Relaxed structures: amorphous Hf88Sr12 oxynitride with 41% N

A learned potential made each cell by melting and quenching, and DFT then relaxed it at 0 K.

A cell of the glass, with its volume free (Hf33N24O35Sr5), relaxed in r2SCAN+rVV10:
97
Lattice="10.9321 0 0 0 10.9321 0 0 0 10.9321" pbc="T T T"
O 10.552 9.865 0.012
Hf 4.274 5.647 0.246
O 7.882 8.558 0.155
O 6.182 4.334 0.527
Hf 5.881 2.271 0.611
O 1.67 0.775 0.759
Hf 3.529 10.715 0.891
Sr 2.011 3.127 1.129
O 7.168 0.531 1.247
O 9.72 6.645 1.204
Sr 1.041 7.771 1.186
O 10.119 3.558 1.355
O 5.832 6.694 1.413
Sr 9.806 0.81 1.5
O 3.282 6.899 1.613
Hf 7.799 7.224 1.676
N 5.308 9.591 1.65
O 4.217 1.447 1.785
O 4.042 4.453 1.895
O 2.747 9.551 2.409
O 1.163 5.241 2.481
O 6.236 2.792 2.613
Hf 6.081 4.843 2.574
Hf 10.001 5.225 2.6
O 10.885 9.66 2.551
Hf 4.404 8.061 2.759
N 7.945 5.472 2.966
Hf 6.765 10.475 3.016
N 7.62 8.536 3.221
O 0.423 1.419 3.431
O 2.732 3.019 3.439
Hf 2.968 5.373 3.409
O 8.667 0.057 3.577
Hf 1.386 10.552 3.605
Hf 4.595 2.202 3.705
O 4.961 6.184 3.762
O 10.243 7.077 3.844
Hf 9.563 9.098 3.947
N 2.305 7.178 4.245
O 10.487 4.193 4.424
N 5.824 0.712 4.563
O 4.407 8.949 4.607
Hf 1.132 2.943 4.675
O 2.759 0.614 4.953
Sr 9.08 1.981 4.992
N 5.117 3.55 5.186
Hf 0.661 6.157 5.16
Sr 7.52 6.656 5.193
N 2.162 4.661 5.316
N 0.443 9.709 5.275
Hf 4.509 10.624 5.738
O 8.82 8.976 5.837
Hf 3.139 7.853 5.976
N 0.347 1.988 6.354
O 9.81 6.36 6.379
Hf 6.171 2.281 6.56
Hf 3.839 4.622 6.571
Hf 1.219 0.091 6.742
O 7.829 0.791 6.683
N 4.382 6.546 6.89
N 1.369 7.151 6.879
Hf 10.54 8.399 6.996
O 2.911 9.734 7.017
N 5.578 9.239 7.099
Hf 7.525 9.787 7.251
N 4.785 0.975 7.423
N 7.793 3.151 7.62
O 7.093 5.731 7.597
O 5.165 3.565 7.882
N 2.515 3.95 8.117
N 8.127 7.981 8.135
N 10.831 10.127 8.122
Hf 0.756 2.857 8.151
Hf 9.082 6.042 8.246
Hf 5.872 7.307 8.159
N 2.071 1.155 8.504
Hf 8.533 1.479 8.678
Hf 1.285 6.004 8.714
Hf 4.179 10.156 8.701
Hf 3.775 2.325 8.788
N 10.7 4.607 8.872
N 10.601 7.375 9.019
Hf 6.693 4.261 9.155
N 7.869 10.521 9.212
O 5.373 5.906 9.529
N 10.41 1.891 9.66
O 5.271 8.711 9.665
Hf 9.313 8.931 9.698
Hf 0.905 0.079 9.888
O 8.28 5.264 9.98
O 2.636 9.782 10.116
N 4.913 0.518 10.233
N 7.631 2.549 10.233
O 2.428 5.952 10.317
Hf 9.506 3.693 10.422
O 4.206 3.234 10.515
Hf 6.453 10.035 10.787

A cell of the glass, with its volume free (Hf36N26O37Sr4), relaxed in r2SCAN+rVV10:
103
Lattice="11.1154 0 0 0 11.1154 0 0 0 11.1154" pbc="T T T"
O 8.15 3.302 0.142
N 9.669 9.65 0.142
O 8.352 0.852 0.235
N 10.033 6.795 0.173
Hf 10.443 0.458 0.394
N 10.858 2.65 0.415
Hf 9.623 4.678 0.413
O 2.069 5.436 0.432
N 3.852 10.932 0.469
O 1.29 11.087 0.5
N 5.522 2.47 0.578
N 1.22 8.433 0.654
N 3.93 7.982 0.928
O 7.647 5.537 1.054
N 4.937 5.159 1.257
Hf 10.422 8.323 1.393
N 2.378 2.697 1.513
Hf 5.177 9.494 1.506
Hf 2.639 0.574 2.093
Hf 4.282 3.275 2.183
Sr 7.742 1.98 2.334
N 10.013 4.366 2.348
O 10.143 0.769 2.363
Hf 6.388 5.999 2.449
Hf 2.435 8.124 2.423
O 6.718 8.152 2.408
Hf 0.18 2.646 2.521
O 6.211 10.835 2.901
N 3.4 9.827 2.973
O 0.468 7.622 3.081
O 6.453 3.97 3.216
O 9.603 9.294 3.177
N 3.994 1.499 3.515
N 1.22 1.043 3.741
Hf 7.603 9.554 3.679
O 3.125 7.009 3.979
N 1.057 3.913 4.072
O 9.85 2.531 4.19
N 3.776 4.11 4.218
Hf 10.586 0.011 4.327
Hf 10.223 4.732 4.288
O 8.862 6.384 4.322
Hf 4.633 10.848 4.446
O 5.909 6.314 4.505
Hf 10.319 7.873 4.643
O 8.468 0.211 4.721
Hf 2.409 2.404 4.823
O 5.941 9.172 4.842
Hf 2.304 5.361 4.928
Hf 5.686 4.126 5.098
O 8.432 8.634 5.411
O 0.098 9.473 5.4
O 0.339 6.32 5.478
Hf 4.419 7.879 5.464
O 7.027 2.559 5.915
Hf 7.403 6.885 5.939
N 3.346 9.523 5.912
Hf 9.022 2.179 5.954
O 9.221 4.234 5.977
O 10.573 0.816 6.295
N 5.162 0.424 6.372
O 1.926 3.964 6.517
O 3.363 6.374 6.561
N 6.54 5.173 6.697
O 2.259 1.344 6.765
Sr 7.295 10.181 6.85
N 4.591 3.498 6.857
N 5.695 7.669 7.163
Sr 1.497 8.27 7.205
O 8.83 6.459 7.369
Hf 3.546 10.866 7.41
Hf 5.877 1.993 7.549
Sr 0.008 4.862 7.622
Hf 8.081 4.494 7.82
Hf 4.858 5.595 7.83
N 9.422 2.762 7.978
Hf 3.002 3.061 7.98
Hf 0.361 0.945 8.096
O 11.041 7.251 8.703
O 1.6 10.498 8.657
O 4.191 1.498 8.847
N 7.013 0.643 8.906
N 7.775 8.669 8.9
N 6.711 3.405 8.976
O 4.174 9.717 9.006
O 1.317 2.424 9.095
O 3.327 4.631 9.215
Hf 5.754 8.323 9.182
Hf 9.131 7.214 9.347
O 10.027 0.512 9.386
Hf 8.363 2.049 9.624
O 8.457 5.341 9.644
O 2.578 7.598 9.626
N 5.515 6.322 9.705
O 0.133 4.826 10.05
Hf 8.019 10.23 10.228
Hf 5.269 0.798 10.505
Hf 0.889 6.749 10.467
Hf 2.519 9.649 10.533
Hf 1.466 3.459 10.881
Hf 6.436 4.304 10.877
N 6.188 9.842 10.9
Hf 3.863 6.242 10.983

A cell of the glass, with its volume free (Hf33N24O35Sr5), relaxed in r2SCAN+rVV10:
97
Lattice="10.9388 0 0 0 10.9388 0 0 0 10.9388" pbc="T T T"
O 6.605 7.154 0.008
Sr 10.836 2.236 0.183
N 4.08 7.473 0.19
O 1.443 3.947 0.292
Hf 5.069 5.726 0.253
Hf 7.903 4.008 0.387
Hf 10.457 9.887 0.383
Hf 7.075 0.901 0.54
O 9.426 5.391 0.487
N 1.119 6.515 0.687
N 9.352 8.212 0.656
O 1.429 9.489 1.032
O 3.87 4.223 1.095
Sr 3.79 10.722 1.103
O 8.696 2.519 1.418
N 6.497 4.788 1.616
N 10.728 0.454 1.839
N 5.653 1.541 1.944
Hf 2.118 5.143 1.998
Hf 10.353 6.814 1.962
Sr 7.362 8.528 2.214
O 7.883 0.024 2.259
N 5.283 9.645 2.699
Hf 4.68 3.113 2.791
O 2.584 3.208 3.022
Hf 9.297 1.356 3.068
O 3.209 6.403 3.115
Hf 0.861 10.152 3.184
N 0.596 5.492 3.31
N 8.873 6.374 3.427
N 10.833 8.31 3.439
Hf 6.955 5.467 3.517
Hf 6.165 0.271 3.602
O 2.437 8.893 3.571
O 10.381 3.055 3.662
O 2.407 0.556 3.789
Hf 4.369 8.364 3.92
O 6.071 7.171 4.077
Hf 1.231 2.18 4.176
O 5.455 4.287 4.2
Hf 1.595 7.164 4.318
N 10.643 0.437 4.501
O 7.993 3.999 4.508
N 5.057 1.801 4.598
Hf 9.946 4.866 4.573
O 7.856 1.216 4.729
O 8.117 9.411 4.708
Hf 9.494 7.859 4.984
N 4.592 9.837 5.401
Hf 3.605 0.763 5.501
Hf 6.477 3.078 5.627
O 3.221 7.434 5.716
N 0.211 6.82 5.826
Hf 9.147 10.916 5.842
N 1.995 2.295 5.998
O 8.502 6.2 6.118
O 10.515 4.124 6.454
Sr 6.72 7.985 6.532
O 5.69 4.584 6.763
N 9.622 9.066 6.838
Hf 3.724 8.951 7.114
O 1.679 9.361 7.062
N 7.892 3.226 7.283
Sr 3.463 5.537 7.287
O 10.323 1.163 7.407
O 3.394 0.302 7.479
Hf 0.735 2.741 7.531
O 7.963 0.234 7.631
O 5.469 2.043 7.575
Hf 9.038 4.966 7.614
Hf 0.354 7.822 7.637
O 5.533 9.746 7.955
O 4.799 7.443 8.06
Hf 6.132 3.753 8.544
Hf 8.664 1.929 8.565
O 1.832 4.153 8.611
Hf 8.978 9.749 8.65
Hf 1.734 10.643 8.666
Hf 5.009 0.521 8.833
N 9.995 6.453 8.781
N 1.757 6.907 8.906
O 7.633 8.314 8.931
O 10.043 3.468 9.072
O 1.445 1.658 9.235
O 7.598 5.116 9.388
N 0.09 9.494 9.356
N 4.554 4.618 9.532
N 3.291 9.647 9.512
Hf 0.621 5.485 9.84
Hf 5.434 8.539 9.757
N 7.158 2.466 10.027
Hf 3.062 3.334 10.134
O 3.96 1.604 10.241
Hf 8.511 6.922 10.19
O 9.077 0.299 10.257
N 5.996 10.447 10.51
Hf 2.244 8.029 10.598

A cell of the glass, with its volume free (Hf35N26O36Sr5), relaxed in r2SCAN+rVV10:
102
Lattice="11.1203 0 0 0 11.1203 0 0 0 11.1203" pbc="T T T"
N 9.913 3.006 0.148
Hf 2.686 7.193 0.162
N 4.059 2.263 0.54
Sr 0.012 9.554 0.466
O 9.454 7.158 0.635
Hf 0.016 5.901 0.685
N 6.627 8.167 0.818
O 2.071 5.217 0.897
Hf 3.304 0.575 1.339
N 5.033 10.599 1.263
Hf 5.542 6.346 1.443
O 9.104 9.852 1.742
O 8.267 1.35 1.764
O 0.873 2.095 1.788
N 3.999 7.693 1.88
N 1.142 7.458 1.958
Hf 8.285 8.076 2.019
Sr 6.082 2.328 2.341
Hf 9.78 2.988 2.294
O 1.758 10.376 2.312
O 7.976 3.876 2.433
O 4.739 4.677 2.446
N 10.588 5.057 2.458
Hf 5.514 9.135 2.484
N 6.814 6.479 3.07
Hf 2.468 8.665 3.141
O 3.128 1.421 3.171
Sr 2.407 3.865 3.25
O 10.168 1.25 3.43
Hf 8.605 11.021 3.362
Hf 1.089 0.905 3.625
Hf 0.22 6.687 3.635
O 9.412 7.36 3.56
O 7.316 9.199 3.639
Hf 8.434 5.295 3.779
O 6.98 0.853 4.122
O 4.31 9.34 4.11
Hf 5.362 5.237 4.3
O 9.618 3.659 4.53
N 9.832 9.96 4.718
O 1.2 5.367 4.834
N 1.391 8.066 4.768
O 0.99 2.582 4.882
O 4.131 6.679 4.926
O 4.391 3.593 5.022
Sr 4.444 0.701 5.205
N 7.087 4.699 5.245
Hf 8.825 8.336 5.332
N 1.777 11.095 5.278
O 9.458 6.165 5.583
Hf 5.16 8.317 5.777
Sr 8.089 2.203 5.859
Hf 10.792 4.459 5.974
Hf 0.434 9.74 6.024
O 7.035 7.654 6.178
Hf 2.209 6.805 6.31
Hf 1.26 1.533 6.637
O 4.758 9.99 6.728
O 5.918 2.038 6.968
Hf 7.704 5.647 6.96
Hf 4.459 3.464 7.065
O 9.911 8.724 7.059
O 2.986 4.912 7.15
N 0.541 5.994 7.299
N 3.997 7.605 7.288
N 11.108 0.15 7.421
O 8.029 0.157 7.376
N 3.106 1.851 7.412
O 9.026 4.113 7.397
O 0.372 3.257 7.453
N 1.513 8.589 7.591
N 5.921 5.106 7.966
Hf 3.384 9.368 8.19
O 8.972 6.676 8.309
Hf 6.547 0.834 8.528
Hf 11.019 7.518 8.483
Hf 9.542 10.521 8.485
Hf 1.507 4.601 8.551
Hf 4.734 6.684 8.949
O 4.527 3.171 9.237
N 4.689 11.026 9.216
O 6.394 7.914 9.26
Hf 3.373 1.488 9.449
N 7.569 2.456 9.55
Hf 9.291 4.012 9.528
O 2.845 5.832 9.603
O 9.67 8.773 9.637
Hf 6.313 4.157 9.744
O 10.966 5.245 9.809
N 1.849 3.064 9.947
Hf 8.173 7.328 10.017
N 3.846 8.401 9.999
N 7.404 10.742 10.036
N 10.279 0.441 10.198
N 7.954 5.253 10.306
O 0.881 7.547 10.427
Hf 5.687 9.653 10.51
O 2.093 0.374 10.768
N 5.027 5.44 10.803
Hf 8.516 1.138 10.929
Hf 0.522 1.864 10.94
Hf 3.412 4.055 11.025

A cell of the glass, with its volume free (Hf34N24O36Sr4), relaxed in r2SCAN+rVV10:
98
Lattice="10.9079 0 0 0 10.9079 0 0 0 10.9079" pbc="T T T"
O 9.889 5.605 0.049
O 1.321 6.905 0.086
O 8.141 3.525 0.161
O 6.194 9.394 0.176
N 0.035 3.123 0.262
Hf 4.931 4.415 0.431
Hf 5.389 7.587 0.736
N 8.224 0.636 0.76
O 7.19 6.722 1.068
Hf 10.311 7.328 1.072
O 0.03 0.026 1.223
O 3.045 1.769 1.196
Sr 2.314 10.346 1.243
Hf 6.928 2.248 1.376
Hf 9.557 4.104 1.551
Hf 1.559 3.058 1.732
N 4.337 5.971 1.654
N 8.848 8.811 1.731
O 1.123 5.055 1.786
Hf 7.113 10.046 1.797
Hf 2.462 6.795 1.885
O 3.635 8.503 1.971
N 5.558 3.541 2.366
N 5.849 0.739 2.599
Hf 9.714 0.862 2.622
O 9.455 5.923 2.591
O 0.748 7.893 2.604
N 8.373 2.84 2.749
O 6.137 8.452 2.849
Hf 4.18 1.939 2.963
Hf 7.942 7.307 3.006
N 0.094 2.561 3.054
O 2.986 3.655 3.239
Hf 4.524 5.09 3.516
O 2.52 0.866 3.742
O 6.651 5.851 3.741
O 8.154 10.845 3.733
N 2.947 6.514 3.924
Hf 4.275 8.385 3.971
N 10.788 10.747 4.145
Hf 7.289 3.923 4.208
Sr 0.617 5.095 4.188
Hf 0.471 8.529 4.589
Hf 6.467 0.565 4.695
N 9.187 8.101 4.686
O 2.495 9.222 4.708
Hf 0.695 1.673 4.837
O 4.675 1.656 5.048
N 5.053 9.966 5.103
N 5.426 4.125 5.196
O 7.509 2.199 5.411
Hf 3.28 0.056 5.514
N 4.919 7.253 5.597
Hf 9.365 10.342 5.655
O 10.825 3.493 5.78
N 8.291 4.826 5.838
N 0.747 6.95 5.91
O 2.429 4.439 5.972
O 2.264 1.976 6.141
Hf 2.849 6.443 6.131
Hf 9.108 6.721 6.297
O 7.395 10.428 6.338
Hf 6.062 5.758 6.377
N 10.234 1.154 6.492
Hf 4.073 3.264 6.45
Hf 6.107 8.841 6.6
Hf 8.955 2.9 6.73
N 10.753 9.346 6.837
N 7.311 7.257 7.164
O 2.593 10.557 7.319
Hf 1.123 3.564 7.44
N 4.454 5.177 7.506
N 2.786 7.619 7.828
Hf 0.554 0.107 7.984
Hf 0.634 7.769 8.002
O 4.476 2.169 8.1
O 9.917 6.595 8.097
O 5.244 9.563 8.161
O 7.932 2.376 8.37
O 10.205 3.595 8.386
N 1.596 5.291 8.48
O 1.654 2.057 8.75
Hf 3.337 9.347 8.881
Sr 6.332 0.619 9.114
Hf 3.537 6.072 9.098
N 9.955 0.486 9.316
O 1.26 9.469 9.257
Sr 8.003 6.404 9.62
Hf 3.42 2.08 9.814
Hf 9.414 2.373 9.81
O 3.591 0.118 10.076
O 5.486 5.893 10.11
O 3.879 7.876 10.227
O 9.927 8.264 10.238
Hf 0.881 4.963 10.35
N 3.028 4.198 10.595
O 5.446 2.466 10.696
Hf 9.651 10.156 10.863

A cell of the glass, with its volume free (Hf35N26O36Sr5), relaxed in r2SCAN+rVV10:
102
Lattice="11.1111 0 0 0 11.1111 0 0 0 11.1111" pbc="T T T"
O 9.486 0.317 0.033
Hf 3.851 9.267 0.044
O 7.439 6.234 0.265
N 0.194 2.896 0.472
Hf 7.753 10.383 0.721
O 5.593 10.459 0.675
Sr 6.875 3.924 0.766
O 4.538 7.512 0.843
O 2.438 3.953 1.023
Hf 4.963 1.288 1.229
N 2.901 1.107 1.267
Hf 9.809 1.769 1.449
Hf 3.78 5.532 1.423
Hf 0.517 4.849 1.542
O 7.584 1.332 1.647
O 1.874 6.242 1.935
O 3.254 9.408 2.113
N 4.794 3.294 2.17
O 8.81 9.775 2.322
Sr 8.478 7.355 2.451
N 11.1 0.436 2.555
Hf 1.911 10.898 2.731
Hf 2.839 2.881 2.833
O 10.176 5.477 2.887
O 4.878 6.142 3.023
O 5.478 0.737 3.108
O 0.903 3.516 3.11
O 7.31 4.189 3.328
Hf 4.5 8.2 3.269
N 9.449 2.411 3.373
O 6.548 8.134 3.56
Hf 7.266 1.713 3.731
Hf 5.307 4.312 3.897
Hf 9.964 10.249 3.942
N 2.485 1.224 4.099
O 3.255 4.351 4.143
Hf 9.188 4.236 4.152
O 1.085 9.727 4.248
Sr 1.342 5.933 4.429
O 4.878 9.817 4.448
Hf 0.251 2.036 4.525
O 9.8 8.322 4.54
N 7.818 10.999 4.637
O 3.169 7.629 4.744
Hf 4.368 0.668 4.861
N 5.528 2.415 4.954
Hf 6.772 9.211 5.253
N 10.283 0.554 5.585
N 10.797 3.788 5.577
N 8.043 2.659 5.747
O 5.641 5.078 5.823
O 8.753 5.731 5.832
Hf 2.03 9.114 5.939
O 0.73 7.622 6.3
Hf 9.865 7.399 6.426
N 5.517 7.833 6.38
Hf 8.232 0.68 6.47
N 3.535 10.651 6.481
Hf 4.022 6.38 6.556
N 8.107 8.337 6.63
O 1.478 1.935 6.684
O 2.269 5.31 6.702
Hf 6.142 3.21 6.758
Hf 6.971 6.465 7.024
Hf 9.219 3.906 7.109
Hf 1.076 3.902 7.341
N 6.493 10.431 7.294
Hf 11.046 0.631 7.473
O 3.095 8.003 7.453
O 1.194 10.204 7.506
Hf 4.726 9.315 7.668
N 4.503 2.229 7.758
O 7.424 4.526 7.774
Hf 2.843 0.847 7.881
O 7.258 1.884 8.119
N 10.633 5.113 8.143
N 9.35 10.853 8.185
N 10.193 2.429 8.338
N 4.908 5.679 8.298
Hf 7.983 9.297 8.546
O 10.036 7.943 8.557
Sr 1.339 6.992 8.788
N 7.368 7.146 8.876
Hf 5.642 0.961 9.077
N 2.113 3.643 9.248
O 4.014 10.825 9.205
Hf 4.18 3.934 9.285
O 1.358 0.868 9.423
Hf 8.733 1.397 9.514
O 5.016 8.524 9.581
O 7.25 11.035 9.875
Hf 10.435 3.884 9.96
Hf 5.725 6.688 10.137
Hf 8.923 6.936 10.14
Sr 11.097 9.838 10.159
N 5.088 2.284 10.497
O 2.101 8.769 10.487
N 8.806 3.035 10.73
Hf 1.945 2.24 10.848
N 8.601 8.804 10.766
N 4.778 5.037 10.892
O 10.565 5.704 11.03
